Relaxed crystal structures

Ba2ScNbO6 (Fm-3m), relaxed in r2SCAN:
{"group": "Fm-3m", "cell": {"a": 8.238}, "sites": [["Ba", "8c", 0.25, 0.25, 0.25], ["Sc", "4a", 0, 0, 0], ["Nb", "4b", 0.5, 0.5, 0.5], ["O", "24e", 0.2571, 0, 0]]}

LiNbO2 (P63/mmc), relaxed in r2SCAN:
{"group": "P6_3/mmc", "cell": {"a": 2.903, "c": 10.436}, "sites": [["Li", "2a", 0, 0, 0], ["Nb", "2c", "1/3", "2/3", 0.25], ["O", "4f", "1/3", "2/3", 0.6232]]}

LiScO2 (P63/mmc), relaxed in r2SCAN:
{"group": "P6_3/mmc", "cell": {"a": 3.015, "c": 10.176}, "sites": [["Li", "2a", 0, 0, 0], ["Sc", "2c", "1/3", "2/3", 0.25], ["O", "4f", "1/3", "2/3", 0.6291]]}

NbBO4 (I41/amd), relaxed in r2SCAN:
{"group": "I4_1/amd", "origin": 2, "cell": {"a": 6.238, "c": 5.474}, "sites": [["Nb", "4a", 0, 0.75, 0.125], ["B", "4b", 0, 0.25, 0.375], ["O", "16h", 0, 0.0719, 0.2]]}
